Relaxed point defects in Ge3N4 (P31c)

Each is one defect in a periodic cell, named by the atoms that it adds and removes. Nearby atoms may have rearranged, and its site needn't be the most stable one. Unless it was free, the lattice is the bulk crystal's, which may come from another functional.

Co in place of one Ge atom (CoGe35N48, charge -1, atomic moments summing to 3.6 μB), relaxed in r2SCAN:
84
Lattice="4.1074 -7.1142 5.9397 -8.2148 0 5.9397 -4.1074 -7.1142 -5.9397" pbc="T T T"
N -4.109 -7.115 -4.154
N -2.793 -9.386 -2.708
N -6.74 -7.124 -2.696
N -2.798 -4.847 -2.692
N -1.728 -11.792 -1.374
N -5.345 -9.853 -1.371
N -9.33 -6.804 -1.373
N -1.111 -6.803 -1.361
N -5.872 -4.684 -1.356
N -1.231 -2.761 -1.358
Ge -3.752 -8.926 -1.191
N -4.113 -7.12 -1.193
Ge -5.841 -6.513 -1.202
Ge -2.72 -5.928 -1.188
Ge -1.442 -10.586 0.001
Ge -6.549 -10.166 -0.017
Ge -8.472 -7.705 -0.018
Ge -0.242 -7.699 0.005
Ge -5.538 -3.477 -0.009
Ge -2.448 -3.056 -0.005
N -2.803 -9.403 0.265
N -6.755 -7.108 0.264
N -2.806 -4.842 0.278
N -1.238 -11.494 1.606
N -5.94 -9.555 1.614
N -9.33 -7.429 1.6
N -1.057 -7.405 1.599
N -5.326 -4.32 1.619
N -1.771 -2.439 1.603
Ge 0.336 -12.423 1.769
Ge -10.935 -8.314 1.764
Co -2.697 -8.29 1.786
Ge -5.852 -7.717 1.76
N -4.148 -7.114 1.789
Ge -3.785 -5.334 1.773
Ge -1.735 -0.606 1.769
N -4.104 -11.847 2.571
N -8.221 -4.745 2.573
N 0.013 -4.73 2.589
Ge -0.229 -6.53 2.944
Ge -4.353 -13.63 2.958
Ge -2.432 -11.149 2.972
Ge -5.529 -10.737 2.959
Ge -8.471 -6.534 2.965
Ge -6.549 -4.064 2.959
Ge 1.684 -4.059 2.968
Ge -9.645 -3.639 2.963
Ge -1.422 -3.636 2.96
N -6.896 -11.956 3.238
N -6.751 -7.129 3.244
N 1.504 -7.111 3.243
N -2.803 -4.83 3.24
N -2.759 -9.388 3.294
N -6.904 -2.274 3.252
N -5.338 -9.866 4.58
N -1.08 -6.77 4.578
N -5.89 -4.683 4.574
Ge -6.823 -13.026 4.738
Ge -3.753 -8.928 4.74
Ge -5.83 -6.52 4.721
Ge 2.385 -6.504 4.739
Ge -2.706 -5.924 4.72
Ge -7.879 -1.807 4.742
N -4.098 -7.118 4.76
N -8.22 -9.489 5.537
N -0.005 -9.481 5.538
N -4.118 -2.377 5.526
Ge -6.553 -10.159 5.93
Ge -0.246 -7.693 5.925
Ge -5.534 -3.488 5.925
N -6.887 -11.958 6.22
N -2.808 -9.398 6.24
N -6.706 -7.133 6.194
N 1.485 -7.112 6.211
N -2.795 -4.845 6.199
N -6.906 -2.283 6.211
N -1.101 -7.43 7.547
N -5.33 -4.362 7.542
N -5.881 -9.556 7.55
Ge -2.708 -8.311 7.718
Ge -5.831 -7.721 7.703
N -4.097 -7.113 7.738
Ge -3.758 -5.31 7.701
N -4.101 -7.117 10.711

Co in place of one Ge atom (CoGe35N48, charge +1), loosely relaxed in r2SCAN:
84
Lattice="4.1074 -7.1142 5.9397 -8.2148 0 5.9397 -4.1074 -7.1142 -5.9397" pbc="T T T"
N -4.123 -7.097 -4.155
N -2.787 -9.376 -2.713
N -6.733 -7.114 -2.7
N -2.817 -4.83 -2.703
N -9.324 -6.8 -1.362
N -1.119 -6.8 -1.378
N -5.851 -4.689 -1.387
N -1.235 -2.743 -1.363
N -1.765 -11.742 -1.324
N -5.309 -9.882 -1.345
Ge -3.723 -8.954 -1.192
N -4.095 -7.148 -1.173
Ge -5.831 -6.53 -1.201
Ge -2.733 -5.92 -1.21
Co -1.331 -10.621 -0.018
Ge -6.539 -10.168 -0.005
Ge -8.461 -7.7 -0.009
Ge -0.284 -7.644 0.01
Ge -5.528 -3.489 -0.016
Ge -2.438 -3.055 -0.006
N -2.687 -9.441 0.278
N -6.731 -7.11 0.275
N -2.789 -4.848 0.267
N -1.265 -11.426 1.557
N -5.858 -9.556 1.601
N -9.33 -7.415 1.597
N -1.105 -7.414 1.632
N -5.337 -4.382 1.598
N -1.769 -2.442 1.608
Ge 0.338 -12.416 1.755
Ge -10.936 -8.295 1.758
Ge -2.689 -8.334 1.788
Ge -5.831 -7.725 1.765
N -4.088 -7.138 1.78
Ge -3.759 -5.322 1.764
Ge -1.74 -0.615 1.77
N -4.129 -11.866 2.581
N -8.223 -4.738 2.573
N 0.005 -4.732 2.587
Ge -8.46 -6.527 2.947
Ge -4.36 -13.657 2.964
Ge -2.475 -11.178 2.969
Ge -5.547 -10.75 2.957
Ge -0.249 -6.51 2.987
Ge -6.543 -4.067 2.957
Ge 1.674 -4.045 2.952
Ge -9.644 -3.633 2.971
Ge -1.424 -3.628 2.971
N -6.738 -7.129 3.24
N -2.793 -4.84 3.241
N -6.903 -2.278 3.242
N -6.932 -11.936 3.254
N -2.794 -9.393 3.263
N 1.495 -7.071 3.251
N -5.356 -9.853 4.57
N -1.117 -6.805 4.584
N -5.891 -4.676 4.58
Ge -6.819 -13.035 4.732
Ge -3.775 -8.911 4.75
Ge -5.846 -6.507 4.73
Ge -2.72 -5.914 4.74
Ge -7.874 -1.807 4.737
N -4.115 -7.111 4.756
Ge 2.385 -6.503 4.763
N 0 -9.486 5.548
N -4.102 -2.373 5.547
N -8.269 -9.492 5.613
Ge -6.522 -10.172 5.94
Ge -0.254 -7.701 5.936
Ge -5.531 -3.477 5.931
N -6.908 -11.949 6.204
N -2.807 -9.409 6.215
N -6.742 -7.147 6.198
N 1.473 -7.095 6.222
N -2.789 -4.844 6.217
N -6.904 -2.27 6.212
N -1.115 -7.433 7.548
N -5.338 -4.372 7.544
N -5.922 -9.545 7.563
Ge -2.717 -8.322 7.707
Ge -5.843 -7.709 7.715
N -4.109 -7.121 7.722
Ge -3.767 -5.317 7.704
N -4.105 -7.111 10.702

Co in place of one Ge atom (CoGe35N48, charge -3, atomic moments summing to 2 μB), loosely relaxed in r2SCAN:
84
Lattice="4.1074 -7.1142 5.9397 -8.2148 0 5.9397 -4.1074 -7.1142 -5.9397" pbc="T T T"
N -4.109 -7.119 -4.167
N -2.768 -9.377 -2.69
N -6.745 -7.138 -2.694
N -2.801 -4.851 -2.69
N -1.691 -11.793 -1.386
N -5.371 -9.824 -1.392
N -9.336 -6.807 -1.382
N -1.108 -6.8 -1.359
N -5.86 -4.706 -1.355
N -1.234 -2.759 -1.367
Ge -3.746 -8.95 -1.16
N -4.108 -7.138 -1.217
Ge -5.836 -6.531 -1.198
Ge -2.723 -5.937 -1.182
Ge -1.465 -10.578 0.006
Ge -6.555 -10.166 -0.028
Ge -8.481 -7.708 -0.023
Ge -0.247 -7.69 0.025
Ge -5.549 -3.47 -0.025
Ge -2.457 -3.057 -0.015
N -2.865 -9.488 0.296
N -6.771 -7.103 0.265
N -2.803 -4.84 0.275
N -1.237 -11.511 1.6
N -5.971 -9.549 1.609
N -9.335 -7.429 1.597
N -1.063 -7.358 1.589
N -5.314 -4.28 1.617
N -1.777 -2.439 1.591
Ge 0.339 -12.425 1.763
Ge -10.938 -8.32 1.773
Co -2.693 -8.287 1.827
Ge -5.846 -7.705 1.757
N -4.177 -7.083 1.794
Ge -3.8 -5.337 1.766
Ge -1.735 -0.607 1.768
N -4.098 -11.842 2.571
N -8.22 -4.747 2.565
N 0.024 -4.708 2.596
Ge -5.523 -10.727 2.947
Ge -0.222 -6.518 2.922
Ge -4.351 -13.625 2.952
Ge -2.419 -11.14 2.978
Ge -8.474 -6.538 2.968
Ge -6.546 -4.06 2.951
Ge 1.697 -4.049 2.973
Ge -9.649 -3.644 2.957
Ge -1.427 -3.631 2.956
N -6.891 -11.95 3.232
N -6.763 -7.147 3.25
N 1.508 -7.111 3.244
N -2.812 -4.819 3.234
N -6.881 -2.269 3.27
N -2.677 -9.402 3.362
N -5.347 -9.855 4.57
N -1.058 -6.733 4.576
N -5.896 -4.692 4.567
Ge -6.823 -13.02 4.734
Ge -3.742 -8.944 4.733
Ge -5.822 -6.533 4.714
Ge 2.389 -6.498 4.737
Ge -2.704 -5.926 4.704
Ge -7.881 -1.807 4.746
N -4.087 -7.127 4.791
N -8.231 -9.485 5.544
N -0.012 -9.474 5.517
N -4.129 -2.38 5.512
Ge -6.562 -10.155 5.922
Ge -0.245 -7.686 5.912
Ge -5.541 -3.496 5.92
N -6.858 -11.961 6.225
N -6.696 -7.134 6.192
N 1.484 -7.103 6.212
N -2.785 -4.848 6.191
N -6.92 -2.3 6.222
N -2.839 -9.424 6.266
N -5.888 -9.558 7.548
N -1.1 -7.431 7.538
N -5.326 -4.366 7.537
Ge -2.705 -8.318 7.723
Ge -5.827 -7.722 7.703
Ge -3.751 -5.311 7.693
N -4.092 -7.115 7.759
N -4.098 -7.116 10.717

Co in place of one Ge atom (CoGe35N48, charge -2, atomic moments summing to 2.8 μB), loosely relaxed in r2SCAN:
84
Lattice="4.1074 -7.1142 5.9397 -8.2148 0 5.9397 -4.1074 -7.1142 -5.9397" pbc="T T T"
N -4.109 -7.117 -4.172
N -2.787 -9.385 -2.702
N -6.741 -7.132 -2.697
N -2.794 -4.855 -2.693
N -1.688 -11.795 -1.384
N -5.372 -9.827 -1.387
N -9.337 -6.81 -1.377
N -1.109 -6.801 -1.357
N -5.859 -4.703 -1.351
N -1.233 -2.759 -1.361
Ge -3.746 -8.951 -1.163
N -4.107 -7.138 -1.224
Ge -5.834 -6.53 -1.198
Ge -2.724 -5.937 -1.182
Ge -1.462 -10.577 0.006
Ge -6.552 -10.164 -0.021
Ge -8.479 -7.709 -0.02
Ge -0.245 -7.692 0.024
Ge -5.547 -3.469 -0.021
Ge -2.455 -3.054 -0.01
N -2.861 -9.486 0.285
N -6.768 -7.112 0.26
N -2.812 -4.836 0.272
N -1.236 -11.505 1.605
N -5.962 -9.55 1.616
N -9.335 -7.428 1.599
N -1.043 -7.388 1.6
N -5.317 -4.273 1.623
N -1.77 -2.438 1.594
Ge 0.336 -12.424 1.766
Ge -10.938 -8.319 1.771
Co -2.696 -8.279 1.811
Ge -5.843 -7.705 1.756
N -4.178 -7.075 1.782
Ge -3.804 -5.332 1.769
Ge -1.735 -0.605 1.767
N -4.097 -11.85 2.579
N -8.22 -4.745 2.572
N 0.022 -4.714 2.602
Ge -0.222 -6.524 2.927
Ge -4.351 -13.629 2.958
Ge -2.422 -11.14 2.98
Ge -5.515 -10.728 2.954
Ge -8.476 -6.536 2.969
Ge -6.548 -4.06 2.956
Ge 1.694 -4.056 2.976
Ge -9.648 -3.642 2.961
Ge -1.424 -3.632 2.96
N -6.882 -11.958 3.229
N -6.762 -7.137 3.244
N 1.514 -7.105 3.241
N -2.807 -4.822 3.232
N -2.721 -9.406 3.338
N -6.902 -2.271 3.261
N -5.347 -9.862 4.581
N -1.062 -6.741 4.579
N -5.893 -4.689 4.57
Ge -6.823 -13.021 4.734
Ge -3.746 -8.941 4.732
Ge -5.821 -6.531 4.709
Ge 2.391 -6.5 4.735
Ge -2.705 -5.927 4.703
Ge -7.881 -1.806 4.747
N -4.089 -7.125 4.783
N -8.229 -9.485 5.541
N -0.009 -9.473 5.528
N -4.126 -2.38 5.523
Ge -6.564 -10.153 5.926
Ge -0.246 -7.686 5.917
Ge -5.537 -3.495 5.924
N -6.873 -11.959 6.222
N -6.692 -7.14 6.183
N 1.487 -7.111 6.206
N -2.799 -4.845 6.188
N -6.91 -2.29 6.215
N -2.826 -9.409 6.255
N -1.099 -7.432 7.544
N -5.326 -4.365 7.541
N -5.885 -9.557 7.55
Ge -2.707 -8.315 7.72
Ge -5.829 -7.719 7.699
Ge -3.752 -5.31 7.696
N -4.093 -7.113 7.752
N -4.096 -7.118 10.713

Co in place of one Ge atom (CoGe35N48, atomic moments summing to 4.4 μB), relaxed in r2SCAN:
84
Lattice="4.1074 -7.1142 5.9397 -8.2148 0 5.9397 -4.1074 -7.1142 -5.9397" pbc="T T T"
N -4.107 -7.116 -4.141
N -2.792 -9.388 -2.702
N -6.735 -7.118 -2.695
N -2.8 -4.842 -2.692
N -1.752 -11.794 -1.372
N -5.343 -9.87 -1.366
N -9.321 -6.795 -1.364
N -1.111 -6.804 -1.365
N -5.867 -4.68 -1.357
N -1.228 -2.757 -1.361
Ge -3.775 -8.924 -1.213
N -4.112 -7.119 -1.165
Ge -5.844 -6.51 -1.2
Ge -2.717 -5.922 -1.194
Ge -1.421 -10.604 -0.008
Ge -6.552 -10.168 -0.011
Ge -8.465 -7.702 -0.011
Ge -0.244 -7.689 -0.005
Ge -5.534 -3.474 -0.009
Ge -2.438 -3.05 -0.008
N -2.788 -9.387 0.255
N -6.739 -7.111 0.273
N -2.786 -4.842 0.278
N -1.236 -11.49 1.605
N -5.901 -9.557 1.608
N -9.325 -7.428 1.604
N -1.108 -7.402 1.604
N -5.333 -4.339 1.611
N -1.771 -2.44 1.606
Ge 0.339 -12.426 1.771
Ge -10.929 -8.311 1.765
Co -2.71 -8.33 1.763
Ge -5.844 -7.724 1.767
N -4.105 -7.113 1.77
Ge -3.772 -5.304 1.767
Ge -1.733 -0.607 1.771
N -4.104 -11.847 2.571
N -8.218 -4.743 2.573
N 0.004 -4.74 2.579
Ge -4.352 -13.635 2.962
Ge -2.429 -11.172 2.972
Ge -5.534 -10.747 2.961
Ge -8.464 -6.53 2.96
Ge -0.237 -6.529 2.968
Ge -6.547 -4.062 2.961
Ge 1.677 -4.064 2.96
Ge -9.642 -3.638 2.964
Ge -1.426 -3.638 2.958
N -6.902 -11.956 3.241
N -6.737 -7.122 3.244
N 1.491 -7.121 3.245
N -2.802 -4.835 3.243
N -6.903 -2.272 3.247
N -2.771 -9.388 3.27
N -5.342 -9.868 4.578
N -1.096 -6.79 4.584
N -5.885 -4.675 4.575
Ge -6.822 -13.03 4.739
Ge -3.767 -8.924 4.742
N -4.108 -7.116 4.719
Ge -5.838 -6.507 4.733
Ge 2.381 -6.511 4.741
Ge -2.711 -5.923 4.729
Ge -7.876 -1.806 4.741
N -0.001 -9.484 5.54
N -4.113 -2.373 5.535
N -8.221 -9.479 5.556
Ge -6.547 -10.162 5.936
Ge -0.245 -7.698 5.935
Ge -5.533 -3.481 5.928
N -6.904 -11.954 6.214
N -2.799 -9.386 6.223
N -6.72 -7.118 6.207
N 1.484 -7.111 6.215
N -2.796 -4.846 6.206
N -6.906 -2.279 6.214
N -5.88 -9.555 7.55
N -5.333 -4.36 7.543
N -1.103 -7.428 7.551
Ge -2.71 -8.309 7.715
Ge -5.834 -7.722 7.707
N -4.103 -7.114 7.716
Ge -3.765 -5.31 7.705
N -4.103 -7.116 10.702
